Relaxed structures: P21/c Ba2TiO4(001) on C2/m HgCdO2(11-1)

2 cells of Ba2TiO4(001) on 4 of HgCdO2(11-1), with [010] along [101]; the film is strained by +2.5% and −3.6% in the plane and +0.8% along its normal. The learned potential PET-MAD placed the film on the substrate, for up to three pairs of terminations. DFT then relaxed up to 6 Å on each side of the interface, with the rest of the substrate held and the rest of the film rigid, and the same atoms of each slab alone.

The interface (32 Ba, 32 Cd, 32 Hg, 128 O and 16 Ti atoms), relaxed in r2SCAN+rVV10:
240
Lattice="-3.8168 6.6349 0 -10.0712 -6.6349 0 0 0 56" pbc="T T F"
O -11.7 -1.385 6.892
O -8.228 -1.385 6.892
O -4.756 -1.385 6.892
O -5.101 5.25 6.892
Hg -11.849 0.541 7.264
Hg -8.377 0.541 7.264
Hg -4.905 0.541 7.264
Hg -1.433 0.54 7.264
Cd -9.951 -2.683 7.391
Cd -6.479 -2.683 7.391
Cd -6.824 3.952 7.391
Cd -3.352 3.952 7.391
O -8.193 -4.164 7.698
O -8.538 2.471 7.698
O -5.066 2.471 7.698
O -1.594 2.471 7.698
O -9.943 -2.492 9.664
O -6.471 -2.492 9.664
O -6.816 4.143 9.664
O -3.344 4.143 9.664
Cd -8.21 -3.922 10.06
Hg -10.117 -0.592 10.134
Hg -6.645 -0.592 10.134
Hg -3.173 -0.592 10.134
Cd -8.555 2.713 10.06
Cd -5.083 2.713 10.06
Cd -1.611 2.713 10.06
Hg -3.518 6.043 10.134
O -9.947 -5.328 10.602
O -10.292 1.307 10.602
O -6.82 1.307 10.602
O -3.348 1.307 10.602
O -11.68 -3.569 12.336
O -8.208 -3.569 12.336
O -8.553 3.066 12.336
O -5.081 3.066 12.336
Cd -9.942 -4.984 12.899
Hg -11.851 -1.667 12.899
Hg -8.379 -1.667 12.899
Hg -4.907 -1.667 12.899
Cd -10.287 1.651 12.899
Cd -6.815 1.651 12.899
Cd -3.343 1.651 12.899
Hg -5.252 4.968 12.899
O -12.021 0.236 13.463
O -8.549 0.236 13.463
O -5.077 0.236 13.463
O -1.605 0.236 13.463
O -9.935 -4.563 15.168
O -10.28 2.072 15.168
O -6.808 2.072 15.168
O -3.336 2.072 15.168
Hg -10.106 -2.66 15.732
Hg -6.634 -2.66 15.732
Cd -12.014 0.657 15.732
Cd -8.542 0.657 15.732
Cd -5.07 0.657 15.732
Cd -1.598 0.657 15.732
Hg -6.979 3.975 15.732
Hg -3.507 3.974 15.732
O -10.277 -0.758 16.295
O -6.805 -0.758 16.295
O -3.333 -0.758 16.295
O -3.677 5.877 16.295
O -12.008 1.078 18.001
O -8.536 1.078 18.001
O -5.064 1.078 18.001
O -1.592 1.078 18.001
Hg -8.361 -3.654 18.564
Cd -10.27 -0.337 18.564
Cd -6.798 -0.337 18.564
Cd -3.326 -0.337 18.564
Hg -8.706 2.981 18.564
Hg -5.234 2.981 18.564
Hg -1.762 2.981 18.564
Cd -3.671 6.298 18.564
O -12.004 -1.751 19.128
O -8.532 -1.751 19.128
O -5.06 -1.751 19.128
O -5.405 4.883 19.128
O -13.735 0.085 20.833
O -10.263 0.085 20.833
O -6.791 0.085 20.833
O -3.319 0.085 20.833
Hg -10.089 -4.648 21.397
Cd -11.997 -1.33 21.397
Cd -8.525 -1.33 21.397
Cd -5.053 -1.33 21.397
Hg -10.433 1.987 21.397
Hg -6.961 1.987 21.397
Hg -3.489 1.987 21.397
Cd -5.398 5.305 21.397
O -10.259 -2.745 21.96
O -6.787 -2.745 21.96
O -7.132 3.89 21.96
O -3.66 3.89 21.96
O -1.605 -1.018 23.68
O -11.948 -0.929 23.687
O -8.501 -0.951 23.764
O -5.111 -0.939 23.752
Hg -1.751 0.889 24.089
Cd -10.251 -2.372 24.213
Cd -6.797 -2.408 24.176
Hg -12.123 0.989 24.178
Hg -8.696 0.98 24.242
Cd -7.169 4.22 24.22
Cd -3.627 4.31 24.203
Hg -5.267 0.972 24.281
O -1.911 2.798 24.545
O -8.553 -3.741 24.694
O -8.912 2.902 24.698
O -5.332 2.906 24.709
O -3.453 -2.257 26.529
O -10.649 1.493 26.527
O -3.477 4.524 26.518
O -7.04 1.236 26.614
O -10.302 -2.424 26.717
Hg -10.472 -0.436 26.734
Cd -2.027 2.779 26.752
Cd -5.356 3.275 26.929
Cd -8.597 -3.919 27.009
Hg -7.093 -0.708 26.994
Hg -3.568 -0.352 26.999
Cd -8.809 2.73 27.09
Hg -3.776 6.367 27.254
O -3.741 1.57 27.463
O -6.919 -2.58 27.624
O -10.451 -5.012 27.823
O -5.473 3.731 29.163
Ba -5.755 1.188 29.312
O -8.4 2.353 29.314
Ba -10.847 -2.344 29.395
O -10.554 0.168 29.506
O -13.285 -0.945 29.671
Ti -9.06 0.87 30.173
Ti -4.084 4.218 30.238
Ba -6.645 -2.701 30.344
O -7.772 -0.394 30.282
Ba -1.644 0.634 30.387
O -2.885 2.881 30.43
O -4.015 -0.487 30.488
O -8.968 -3.784 30.57
O -9.527 1.517 31.84
Ba -11.963 0.197 31.857
Ba -7.06 3.492 31.929
O -4.741 4.734 31.871
O -10.877 -2.146 32.023
O -5.846 1.248 31.955
Ti -4.656 -0.099 32.137
Ti -9.661 -3.459 32.205
O -10.486 -5.029 32.647
O -5.471 -1.639 32.683
O -3.335 0.442 33.24
O -8.377 -2.882 33.332
Ba -7.898 -0.207 33.303
Ba -2.886 3.116 33.304
Ba -6.178 -3.651 34.403
Ba -1.142 -0.333 34.403
O -12.442 -1.109 34.52
O -7.406 2.208 34.52
O -9.852 0.161 35.035
O -4.817 3.479 35.035
Ti -11.539 -0.008 35.646
Ti -6.504 3.309 35.646
Ba -9.743 -2.815 35.691
O -6.824 -1.156 35.709
Ba -4.708 0.503 35.691
O -1.789 2.162 35.709
O -8.408 -4.981 35.798
O -3.372 -1.663 35.798
O -5.97 -3.635 37.192
O -0.934 -0.317 37.192
Ti -6.652 -1.972 37.343
O -11.373 -0.825 37.28
Ba -8.447 0.834 37.304
Ti -1.617 1.346 37.343
O -6.337 2.492 37.28
Ba -3.412 4.151 37.304
O -8.337 -2.135 37.964
O -3.301 1.183 37.964
O -10.78 -4.188 38.464
O -5.745 -0.87 38.464
Ba -8.198 -4.968 38.586
Ba -3.163 -1.651 38.586
Ba -10.308 -1.783 39.675
Ba -5.272 1.534 39.675
O -9.788 0.921 39.752
O -4.752 4.238 39.752
O -12.713 -0.373 40.314
O -7.677 2.944 40.314
Ti -8.497 1.428 40.907
Ti -3.461 4.745 40.907
O -8.513 -3.538 40.998
Ba -6.213 -2.202 40.953
O -3.477 -0.22 40.998
Ba -1.177 1.116 40.953
O -7.358 0.051 41.077
O -2.322 3.369 41.077
O -10.312 -1.689 42.472
O -5.277 1.629 42.472
Ti -9.18 -3.071 42.644
Ti -4.144 0.247 42.644
Ba -11.461 0.563 42.598
O -9.16 1.897 42.554
Ba -6.425 3.88 42.598
O -4.125 5.214 42.554
O -9.996 -4.591 43.239
O -4.96 -1.273 43.239
O -7.887 -2.562 43.795
O -2.852 0.756 43.795
Ba -7.37 0.141 43.876
Ba -2.334 3.458 43.876
Ba -5.662 -3.298 44.953
Ba -0.626 0.019 44.953
O -11.916 -0.764 45.3
O -6.88 2.554 45.3
O -9.303 0.591 45.684
O -4.268 3.909 45.684
O -11.381 -4.287 46.132
O -6.345 -0.97 46.132
O -7.887 -4.464 46.339
Ba -9.303 -2.324 46.304
O -2.852 -1.147 46.339
Ti -11.019 0.497 46.29
Ba -4.267 0.994 46.304
Ti -5.984 3.814 46.29
Ti -6.118 -1.605 47.837
Ba -7.78 1.229 47.848
Ti -1.083 1.712 47.837
Ba -2.744 4.546 47.848
O -5.44 -3.309 48
O -10.953 -0.062 47.989
O -0.405 0.009 48
O -5.917 3.255 47.989
O -7.797 -1.69 48.446
O -2.761 1.628 48.446
O -10.212 -3.59 48.584
O -5.177 -0.272 48.584
Ba -7.837 -4.276 49.017
Ba -2.802 -0.958 49.017

The strained slab of P21/c Ba2TiO4(001) alone (32 Ba, 64 O and 16 Ti atoms), relaxed in r2SCAN+rVV10:
112
Lattice="-3.8168 6.6349 0 -10.0712 -6.6349 0 0 0 33.6" pbc="T T F"
Ba -10.985 -1.936 6.917
Ba -5.949 1.377 6.917
O -10.657 0.498 7.322
O -5.619 3.811 7.321
O -13.377 -0.854 7.397
O -8.341 2.463 7.399
O -7.869 -0.399 7.881
O -2.829 2.922 7.881
Ti -9.09 0.956 8.041
Ti -4.054 4.273 8.039
O -9.217 -3.632 8.051
O -4.175 -0.311 8.053
Ba -6.757 -2.715 8.167
Ba -1.716 0.607 8.164
O -11.005 -2.023 9.583
Ba -12.061 0.289 9.63
O -5.971 1.292 9.581
Ba -7.025 3.606 9.628
Ti -9.799 -3.352 9.725
Ti -4.762 -0.035 9.726
O -9.595 1.476 9.748
O -4.559 4.794 9.746
O -10.589 -4.909 10.293
O -5.552 -1.592 10.292
O -8.404 -2.885 10.796
O -3.373 0.436 10.804
Ba -7.924 -0.192 11.02
Ba -2.889 3.126 11.02
Ba -6.211 -3.647 12.092
Ba -1.175 -0.33 12.092
O -12.475 -1.106 12.209
O -7.439 2.212 12.209
O -9.885 0.165 12.723
O -4.85 3.482 12.723
Ti -11.572 -0.005 13.335
Ti -6.537 3.313 13.335
Ba -9.776 -2.811 13.38
O -6.857 -1.152 13.398
Ba -4.741 0.506 13.38
O -1.822 2.165 13.398
O -8.441 -4.977 13.487
O -3.405 -1.66 13.487
O -6.002 -3.631 14.881
O -0.967 -0.314 14.881
Ti -6.685 -1.968 15.031
O -11.406 -0.822 14.969
Ba -8.48 0.838 14.993
Ti -1.65 1.35 15.031
O -6.37 2.496 14.969
Ba -3.444 4.155 14.993
O -8.37 -2.131 15.653
O -3.334 1.187 15.653
O -10.813 -4.184 16.153
O -5.777 -0.867 16.153
Ba -8.231 -4.965 16.275
Ba -3.196 -1.647 16.275
Ba -10.34 -1.78 17.364
O -9.82 0.924 17.441
Ba -5.305 1.538 17.364
O -4.785 4.242 17.441
O -12.745 -0.369 18.003
O -7.71 2.948 18.003
Ba -6.245 -2.198 18.642
Ba -1.21 1.12 18.642
Ti -8.53 1.431 18.596
Ti -3.494 4.749 18.596
O -8.546 -3.534 18.687
O -3.51 -0.216 18.687
O -7.39 0.055 18.765
O -2.355 3.372 18.765
O -10.345 -1.685 20.161
O -5.31 1.632 20.161
O -9.193 1.9 20.242
O -4.157 5.218 20.242
Ti -9.213 -3.067 20.332
Ti -4.177 0.25 20.332
Ba -11.494 0.566 20.286
Ba -6.458 3.884 20.286
O -10.028 -4.587 20.928
O -4.993 -1.27 20.928
O -7.92 -2.558 21.483
O -2.884 0.759 21.483
Ba -7.403 0.144 21.564
Ba -2.367 3.462 21.564
Ba -5.695 -3.295 22.642
Ba -0.659 0.023 22.642
O -11.949 -0.76 22.989
O -6.913 2.557 22.989
O -9.336 0.595 23.373
O -4.3 3.913 23.373
O -11.414 -4.284 23.82
O -6.378 -0.966 23.82
O -7.92 -4.46 24.027
Ba -9.336 -2.32 23.993
O -2.884 -1.143 24.027
Ti -11.052 0.5 23.979
Ba -4.3 0.997 23.993
Ti -6.017 3.818 23.979
Ti -6.151 -1.601 25.526
Ba -7.813 1.232 25.537
Ti -1.115 1.716 25.526
Ba -2.777 4.55 25.537
O -5.473 -3.305 25.689
O -10.986 -0.059 25.677
O -0.438 0.013 25.689
O -5.95 3.259 25.677
O -7.83 -1.686 26.134
O -2.794 1.631 26.134
O -10.245 -3.586 26.273
O -5.21 -0.269 26.273
Ba -7.87 -4.272 26.706
Ba -2.835 -0.955 26.706
